Relaxed structures: amorphous Zr50La27Hf23 oxide

A learned potential made each cell by melting and quenching, and DFT then relaxed it at 0 K.

A cell of the glass, with its volume free (Hf8La10O67Zr18), relaxed in r2SCAN+rVV10:
103
Lattice="11.256 0 0 0 11.256 0 0 0 11.256" pbc="T T T"
O 1.088 8.078 0.336
Hf 3.243 9.189 0.316
O 6.412 2.794 0.414
O 1.621 10.633 0.6
Zr 8.971 7.715 0.655
O 3.985 4.569 0.929
Zr 1.737 6.314 1.027
O 4.384 10.762 1.127
La 4.391 1.824 1.175
O 9.847 3.474 1.195
Zr 8.104 2.199 1.338
Zr 6.299 10.191 1.319
La 0.426 1.709 1.913
O 5.487 6.525 1.945
O 7.428 8.581 1.896
O 10.179 8.638 2.049
Zr 0.756 9.452 2.038
O 6.801 0.703 2.223
O 9.286 0.854 2.426
O 0.238 5.903 2.372
O 8.853 6.39 2.36
O 2.768 8.835 2.37
O 2.602 1.538 2.631
O 7.685 3.655 2.641
Hf 4.365 4.885 2.873
Hf 9.555 4.523 2.99
O 2.775 6.262 2.957
O 0.392 10.994 3.159
O 5.007 2.939 3.355
Zr 6.475 7.529 3.434
O 0.023 3.483 3.471
O 6.336 9.846 3.727
Zr 9.902 7.648 3.794
O 2.795 3.963 3.881
Hf 8.176 11.239 3.892
O 0.689 8.377 3.998
Zr 1.139 5.087 4.112
Hf 2.707 7.954 4.246
O 5.819 5.42 4.251
O 9.12 9.495 4.441
Hf 3.092 1.993 4.473
Zr 6.71 3.308 4.561
O 10.386 5.836 4.615
O 7.969 7.262 4.705
O 4.783 7.958 4.682
O 8.667 3.808 4.841
O 4.44 0.604 5.092
O 7.227 1.343 5.188
O 9.576 0.545 5.321
O 1.406 1.242 5.384
Zr 5.058 9.987 5.415
La 0.122 10.403 5.421
O 2.236 6.443 5.522
O 2.827 9.468 5.653
O 0.768 4.339 6.079
O 3.146 2.931 6.343
O 5.987 3.694 6.402
Hf 8.319 8.273 6.481
O 10.283 8.326 6.484
O 6.805 9.591 6.467
La 9.611 4.788 6.633
La 5.253 5.846 6.686
Hf 8.697 1.306 6.928
Zr 1.243 2.474 7.028
O 7.71 6.323 7.068
La 4.777 1.629 7.392
O 10.256 2.465 7.379
Zr 1.638 5.739 7.426
O 4.575 10.346 7.47
Zr 2.618 9.553 7.79
O 7.098 1.744 8.108
O 3.494 5.352 8.058
O 1.927 7.74 8.072
O 0.834 10.317 8.129
O 11.001 5.993 8.187
O 9.079 11.045 8.186
O 2.365 1.296 8.315
O 8.356 8.276 8.542
O 1.25 3.87 8.59
O 5.738 7.276 8.751
O 8.422 4.363 8.937
La 10.851 8.216 8.922
La 6.244 9.446 9.031
Zr 7.716 6.307 9.181
O 4.908 2.44 9.546
Zr 6.864 3.051 9.724
O 3.076 10.066 9.745
La 3.168 3.963 9.945
O 6.083 5.031 9.949
Zr 1.633 0.452 10.046
Zr 9.201 0.01 10.145
La 10.524 4.07 10.105
O 9.578 6.435 10.441
O 10.99 0.933 10.508
O 8.576 2.005 10.531
O 9.696 9.394 10.774
O 7.23 7.266 10.95
O 7.268 10.776 10.881
O 2.313 1.983 11.097
O 1.209 4.892 11.093
O 3.373 7.099 11.134
Zr 5.314 6.574 11.167
O 5.246 8.762 11.235

A cell of the glass, with its volume free (Hf8La10O67Zr18), relaxed in r2SCAN+rVV10:
103
Lattice="11.0841 0 0 0 11.0841 0 0 0 11.0841" pbc="T T T"
La 6.89 4.279 0.135
O 4.79 1.582 0.189
O 0.136 2.39 0.186
O 8.293 2.244 0.306
O 9.915 4.359 0.492
O 0.137 6.451 0.478
O 2.368 7.876 0.511
O 6.986 9.239 0.549
O 7.981 6.793 0.717
O 2.242 1.109 0.881
O 4.335 4.774 0.936
O 10.146 0.524 1.315
O 0.981 9.876 1.348
Zr 3.531 2.806 1.422
La 6.51 0.531 1.468
O 4.419 10.179 1.498
O 1.737 3.974 1.744
Zr 9.826 2.616 1.837
Hf 9.457 5.925 1.799
O 5.925 2.963 1.978
O 5.421 7.397 2.045
Zr 1.091 7.595 2.008
O 9.951 8.239 2.186
Zr 7.327 8.242 2.284
Zr 2.709 10.838 2.304
O 8.37 4.219 2.357
Hf 4.359 5.821 2.704
Hf 10.376 10.215 2.717
O 8.129 10.107 2.857
O 3.579 1.498 2.972
O 11.045 5.982 3.03
O 2.46 6.437 3.006
O 8.657 1.794 3.319
O 8.241 6.717 3.443
O 0.964 0.22 3.606
O 10.979 3.198 3.624
Zr 6.954 3.137 3.666
O 3.523 4.171 3.687
O 0.941 8.687 3.744
O 6.333 0.919 3.867
Zr 1.378 4.672 3.917
O 6.003 5.124 3.853
O 3.367 10.104 4.194
O 6.55 8.581 4.26
O 9.878 10.365 4.731
La 10.17 7.563 4.811
O 4.344 6.673 4.931
Hf 7.7 10.699 4.855
Zr 9.688 2.395 5.136
Zr 6.913 6.584 5.098
La 4.195 1.17 5.178
Zr 4.649 8.783 5.202
Zr 1.388 10.08 5.195
O 5.572 3.027 5.264
O 8.337 3.802 5.297
O 0.408 5.805 5.533
Zr 4.383 4.648 5.661
O 2.392 4.251 5.91
O 5.572 10.509 5.975
O 8.264 1.187 6.052
O 8.53 6.739 6.179
O 3.017 8.987 6.419
O 0.41 8.882 6.521
O 1.908 0.388 6.618
O 6.274 5.225 6.609
O 7.975 9.662 6.595
O 10.685 2.96 6.709
O 5.811 7.91 6.706
La 2.085 6.771 6.955
La 6.806 2.808 7.327
O 4.047 2.376 7.43
La 9.74 5.226 7.554
La 1.609 2.596 7.747
O 4.044 5.501 7.812
Zr 6.428 10.02 7.939
La 9.927 10.04 7.946
Zr 6.02 6.55 8.226
Zr 2.528 10.077 8.247
O 0.258 6.7 8.307
O 6.277 0.922 8.534
O 8.328 3.679 8.843
O 2.685 8.126 8.898
O 4.391 10.398 8.91
O 7.899 6.456 8.963
O 10.506 0.927 9.182
O 0.059 3.898 9.177
O 6.14 8.399 9.18
O 8.048 9.999 9.19
O 2.351 0.852 9.28
Zr 4.413 1.499 9.327
O 5.444 3.527 9.457
O 0.938 9.804 9.552
Zr 9.658 2.591 9.848
Hf 3.877 4.889 9.801
O 9.989 8.352 9.908
O 2.065 5.755 9.958
Hf 0.903 7.664 9.951
O 5.331 6.227 10.158
Hf 8.053 8.152 10.159
O 2.758 3.274 10.353
Zr 0.715 0.364 10.919
Hf 0.916 4.424 11.012
La 4.524 8.501 10.98

A cell of the glass, with its volume free (Hf9La8O64Zr17), relaxed in r2SCAN+rVV10:
98
Lattice="10.794 0 0 0 10.794 0 0 0 10.794" pbc="T T T"
La 8.01 1.613 0.06
O 3.557 7.07 0.078
O 1.09 6.499 0.173
O 9.19 6.488 0.413
Zr 8.392 8.551 0.391
O 10.246 1.008 0.534
La 4.745 3.764 0.494
O 6.568 5.543 0.491
La 0.681 3.42 0.69
Zr 5.322 7.162 1.004
La 4.958 10.724 1.037
O 7.271 10.492 1.713
O 7.451 3.327 1.775
O 1.492 8.877 1.753
Hf 8.099 5.184 1.913
Zr 0.434 0.012 2.079
O 4.957 2.053 2.053
O 9.611 9.002 2.116
O 7.365 7.37 2.216
O 4.561 8.631 2.24
O 2.849 3.963 2.286
O 10.057 4.67 2.276
O 2.951 0.079 2.415
La 0.198 6.943 2.375
O 1.155 1.929 2.468
O 5.16 5.894 2.615
Zr 3.181 1.991 3.242
O 9.676 0.645 3.268
O 2.374 7.05 3.307
Zr 2.889 9.027 3.445
Zr 8.228 9.996 3.403
Zr 3.474 5.353 3.652
La 6.432 2.709 3.911
O 7.453 5.117 3.908
Hf 6.439 7.062 4.059
O 1.051 9.899 4.093
O 6.432 9.054 4.323
La 0.033 2.946 4.404
O 4.648 0.952 4.47
O 4.255 3.571 4.466
O 7.294 0.62 4.632
O 2.161 2.067 4.977
O 2.026 4.927 4.98
O 10.301 5.342 5.044
O 4.872 6.325 5.176
O 8.16 7.217 5.186
O 8.51 2.923 5.264
O 3.772 9.171 5.309
O 9.096 9.771 5.515
Zr 5.527 10.457 5.61
Zr 8.493 5.166 5.807
Hf 0.308 10.044 5.958
O 10.527 1.159 6.063
O 1.377 7.921 6.078
Zr 3.031 3.408 6.221
Hf 8.49 1.129 6.263
Zr 0.904 5.849 6.529
O 0.881 3.639 6.742
O 6.505 1.264 6.861
O 5.134 3.78 6.971
Zr 8.513 8.222 7.011
Hf 2.928 8.71 7.134
Hf 5.033 5.811 7.198
O 7.038 6.111 7.166
O 6.829 9.331 7.169
O 2.916 5.462 7.292
O 9.874 6.624 7.296
O 8.82 4.077 7.489
O 1.715 10.315 7.498
O 4.369 10.475 7.542
O 3.337 2.103 7.708
O 10.075 9.399 7.74
O 4.552 7.753 7.855
O 9.14 1.369 8.307
Zr 5.361 2.037 8.311
Zr 10.423 3.109 8.275
O 0.632 5.205 8.705
O 1.751 7.66 8.733
Zr 5.665 9.384 8.822
Hf 2.708 0.651 9.017
O 0.913 1.73 9.101
O 8.431 7.632 9.129
O 4.795 5.386 9.209
La 7.629 5.119 9.266
Zr 2.704 5.737 9.42
Hf 10.439 6.931 9.419
Zr 10.427 10.677 9.395
O 6.17 0.379 9.549
O 6.454 3.094 9.622
O 3.7 9.611 9.844
O 4.048 1.65 10.138
O 9.516 3.617 10.101
O 8.595 10.196 10.109
O 10.643 8.709 10.347
O 2.602 4.054 10.364
O 1.502 10.537 10.461
Hf 2.031 8.541 10.642
O 6.297 8.539 10.647

A cell of the glass, with its volume free (Hf8La10O67Zr18), relaxed in r2SCAN+rVV10:
103
Lattice="11.1923 0 0 0 11.1923 0 0 0 11.1923" pbc="T T T"
O 2.282 2.246 0.073
O 7.499 2.521 0.263
O 5.857 6.093 0.329
O 9.946 10.245 0.435
O 10.208 1.842 0.509
Hf 8.923 8.39 0.478
Zr 8.435 0.597 0.63
O 8.495 6.193 0.581
O 7.378 9.949 0.56
Zr 2.501 4.179 0.707
O 0.645 4.922 1.117
Zr 4.062 7.438 1.141
Zr 3.046 11.142 1.09
O 10.674 7.897 1.54
O 3.899 9.407 1.715
La 5.634 2.676 1.799
Zr 7.141 6.244 2.205
O 7.292 0.841 2.282
O 4.262 0.937 2.338
La 9.948 3.5 2.265
O 3.435 3.773 2.349
O 2.574 6.714 2.323
O 7.895 8.102 2.257
O 1.691 0.218 2.51
O 5.308 7.035 2.695
La 6.123 9.773 2.744
Hf 0.594 6.768 2.769
La 10.958 10.168 2.77
O 7.304 4.258 2.903
O 10.038 1.058 3.345
O 10.254 5.573 3.459
O 0.715 8.433 3.907
La 2.908 1.79 4.04
O 0.586 3.237 3.959
La 3.723 5.379 4.221
O 8.463 9.86 4.171
O 7.643 6.417 4.281
O 4.935 3.036 4.357
La 7.768 0.967 4.636
O 9.211 3.196 4.565
O 1.369 5.969 4.608
O 5.699 11.114 4.567
Hf 7.602 4.461 5.025
Hf 10.836 1.762 5.079
Zr 8.25 8.146 5.108
Zr 11.022 4.813 5.233
O 6.124 8.614 5.325
O 1.254 0.697 5.55
O 3.762 7.038 5.787
O 2.764 3.692 5.867
O 5.762 5.149 5.902
La 1.592 7.902 6.016
O 9.57 0.602 6.124
O 6.964 2.813 6.075
O 3.173 9.823 6.091
O 10.04 7.9 6.177
O 4 1.142 6.346
O 9.12 5.091 6.275
Zr 5.189 10.321 6.308
Zr 4.971 3.015 6.414
O 11.109 3.145 6.628
Hf 5.542 7.093 6.72
O 7.593 7.545 7.055
Hf 2.325 0.12 7.18
O 0.589 5.485 7.226
O 7.011 10.876 7.289
Hf 1.753 3.827 7.661
O 5.042 8.749 7.827
Hf 8.916 0.263 7.94
Zr 9.62 4.145 8.05
O 3.909 3.889 8.05
Zr 9.29 7.738 8.064
O 1.366 9.657 8.062
O 8.755 2.297 8.213
O 2.019 1.84 8.446
O 9.647 9.673 8.359
O 5.54 2.001 8.483
O 2.901 6.853 8.487
O 5.73 6.198 8.634
O 3.781 10.877 8.64
O 9.551 5.956 9.025
Zr 3.158 8.762 9.043
O 10.743 0.552 9.055
O 7.678 4.362 9.09
O 11.082 3.552 9.304
Zr 7.175 2.487 9.481
Zr 4.082 5.37 9.455
Zr 3.834 1.914 9.617
O 2.141 4.439 9.619
La 6.12 10.02 9.666
O 7.869 0.51 9.819
O 7.756 8.044 9.839
Zr 0.148 9.837 9.845
Zr 7.302 6.099 10.074
O 10.325 8.059 10.061
La 0.64 6.267 10.162
Zr 0.441 1.825 10.284
O 1.679 8.471 10.42
O 4.497 8.487 10.52
O 4.549 3.601 10.716
O 1.441 11.124 10.816
O 4.665 0.67 10.934
O 3.121 6.019 11.159

A cell of the glass, with its volume free (Hf8La10O67Zr18), relaxed in r2SCAN+rVV10:
103
Lattice="11.177 0 0 0 11.177 0 0 0 11.177" pbc="T T T"
Zr 1.763 7.416 0.056
O 1.093 9.338 0.22
O 7.488 1.313 0.428
Zr 5.233 5.46 0.369
O 7.273 6.127 0.586
O 9.529 10.599 0.863
O 6.129 3.727 1.139
Hf 4.566 9.287 1.19
O 3.76 11.147 1.176
O 0.648 0.693 1.406
O 5.132 7.255 1.442
La 8.402 4.13 1.507
Zr 7.569 10.747 1.472
O 1.33 4.298 1.623
O 3.841 4.631 1.61
O 2.127 7.043 1.982
O 9.656 2.327 2.25
Hf 6.967 7.484 2.338
O 8.5 8.751 2.371
O 6.14 9.554 2.507
Zr 10.709 10.635 2.593
O 3.487 2.244 2.748
O 11.122 8.666 2.668
O 8.406 6.045 2.913
Zr 5.166 3.256 2.959
O 3.541 9.19 2.955
Hf 2.587 5.394 3.052
La 0.773 2.461 3.153
O 7.819 0.393 3.294
O 7.335 3.412 3.553
Zr 1.809 8.42 3.593
O 1.388 10.548 3.645
Zr 9.725 7.453 3.65
La 3.73 0.277 3.889
O 4.447 4.761 4.037
O 0.26 6.45 3.985
O 10.391 0.61 4.271
O 6.666 7.456 4.301
Hf 8.722 2.044 4.364
O 1.579 4.269 4.374
O 10.159 3.511 4.648
O 2.805 6.809 4.622
O 5.305 2.037 4.717
La 7.091 9.805 4.928
O 9.429 8.992 4.962
O 2.015 1.488 5.095
La 7.138 5.262 5.186
Hf 11.082 5.083 5.542
O 9.256 6.395 5.51
O 1.445 8.873 5.551
Zr 0.868 10.947 5.704
La 3.284 3.579 5.847
O 7.968 0.654 6.04
O 5.178 10.915 5.968
O 7.965 3.066 6.197
O 5.54 3.946 6.454
Zr 2.223 7.178 6.551
Hf 6.058 1.814 6.675
O 0.185 6.977 6.825
Hf 9.596 8.084 6.799
O 11.056 1.142 6.877
O 1.565 5.013 6.852
O 2.304 11.018 7.082
O 10.234 4.583 7.428
O 3.398 8.577 7.377
O 7.922 9.174 7.355
O 10.595 9.772 7.407
Zr 9.371 0.294 7.531
O 4.131 2.007 7.529
O 3.994 5.907 7.606
Zr 4.154 10.501 7.73
O 7.348 5.446 7.897
Hf 8.57 3.676 8.098
Zr 5.429 4.607 8.348
O 6.086 0.304 8.4
La 1.674 1.752 8.393
O 6.634 2.874 8.579
O 9.583 7.082 8.636
O 9.44 2.016 8.694
Zr 0.235 5.8 8.714
O 5.343 8.915 8.694
O 1.825 7.187 8.88
Zr 3.986 7.437 9.053
Zr 7.025 9.785 9.244
O 8.832 10.84 9.407
O 3.414 0.088 9.505
O 1.112 4.147 9.603
O 5.755 6.31 9.661
O 0.48 0.34 9.809
Zr 7.935 6.394 9.758
O 8.818 4.55 10.043
La 10.363 9.154 10.037
O 4.526 3.894 10.106
O 8.051 8.357 10.317
La 5.32 1.572 10.363
O 3.262 6.03 10.699
O 11.168 6.721 10.659
O 2.502 2.074 10.827
O 3.501 8.623 10.754
La 9.85 1.485 10.957
Zr 2.438 4.014 11.134
O 6.103 10.211 11.144
Zr 2.093 11.172 11.162
